Relaxed point defects in Ba6O2Ag (R-3)

Each is one defect in a periodic cell, named by the atoms that it adds and removes. Nearby atoms may have rearranged, and its site needn't be the most stable one. Unless it was free, the lattice is the bulk crystal's, which may come from another functional.

One Ba vacancy (Ag7Ba41O14, net moment 2.3 μB), relaxed in r2SCAN+rVV10:
62
Lattice="3.6415 10.5122 -7.4582 -7.2831 8.4098 7.4582 10.9246 2.1024 7.4582" pbc="T T T"
Ag 5.074 10.424 -5.952
Ba 7.1 9.964 -3.081
Ba 3.931 11.715 -3.029
Ag 0.701 7.712 -2.798
Ba 4.271 7.457 -2.284
O 4.757 9.865 -1.637
Ba 1.731 14.473 -1.247
O 0.184 3.477 -1.044
O -0.184 16.014 -0.811
O 6.12 7.143 -0.682
Ba 10.4 12.35 -0.645
Ba 2.023 9.833 -0.28
Ba 0.498 6.097 0.165
Ba 5.972 9.428 0.485
O 11.31 10.273 0.5
Ba 5.418 13.395 0.735
O 3.411 14.91 0.68
Ba 2.355 2.953 0.771
O 4.772 3.281 0.919
O 0.159 8.531 0.985
O 10.643 14.118 1.213
Ba 5.539 5.714 1.28
Ba -1.276 15.428 1.383
Ba 13.455 10.461 1.665
Ba 9.635 9.412 2.069
Ba 1.952 13.027 2.288
Ba 3.335 16.534 2.496
Ba -0.85 10.032 2.679
Ba -2.824 6.337 2.816
Ag 3.757 10.427 2.925
Ba 1.882 7.641 3.069
Ag 6.657 15.65 3.087
Ag 0.225 4.604 3.371
Ba 10.12 13.56 3.505
Ag -4.008 9.604 3.991
Ba 3.621 4.175 4.296
Ba -5.53 12.645 4.365
Ag 6.96 4.52 4.54
Ba 5.772 12.695 4.719
O 3.216 6.566 4.944
Ba 5.215 8 4.996
Ba 9.036 6.722 5.336
Ba 8.643 17.511 5.374
Ba -1.786 11.89 5.93
Ba 0.984 14.651 6.036
Ba 4.822 16.973 6.31
Ba 1.937 10.728 6.357
Ba 1.258 6.311 6.528
Ba 9.068 11.032 6.648
Ba -3.118 7.857 6.807
O 6.973 12.366 6.829
O 0.348 12.564 7.49
O 7.215 17.05 7.469
Ba 5.453 5.452 8.04
Ba 7.34 14.548 8.071
Ba 5.429 11.109 8.423
Ba 9.3 4.624 8.493
O 2.78 10.806 8.73
Ba 2.115 13.094 9.329
Ba -0.602 10.567 9.372
Ba 2.947 8.648 9.818
Ba 3.898 11.471 13.034
